Relaxed crystal structures

BaSrTiO4 (P4/nmm), relaxed in r2SCAN:
{"group": "P4/nmm", "origin": 2, "cell": {"a": 3.95, "c": 12.973}, "sites": [["Ba", "2c", 0.25, 0.25, 0.8915], ["Sr", "2c", 0.25, 0.25, 0.6021], ["Ti", "2c", 0.25, 0.25, 0.2611], ["O", "4f", 0.75, 0.25, 0.2612], ["O", "2c", 0.25, 0.25, 0.1066], ["O", "2c", 0.25, 0.25, 0.4118]]}

SrCaTiO4 (P4/nmm), relaxed in r2SCAN:
{"group": "P4/nmm", "origin": 2, "cell": {"a": 3.855, "c": 12.231}, "sites": [["Sr", "2c", 0.25, 0.25, 0.8928], ["Ca", "2c", 0.25, 0.25, 0.6018], ["Ti", "2c", 0.25, 0.25, 0.2602], ["O", "4f", 0.75, 0.25, 0.2603], ["O", "2c", 0.25, 0.25, 0.0954], ["O", "2c", 0.25, 0.25, 0.419]]}
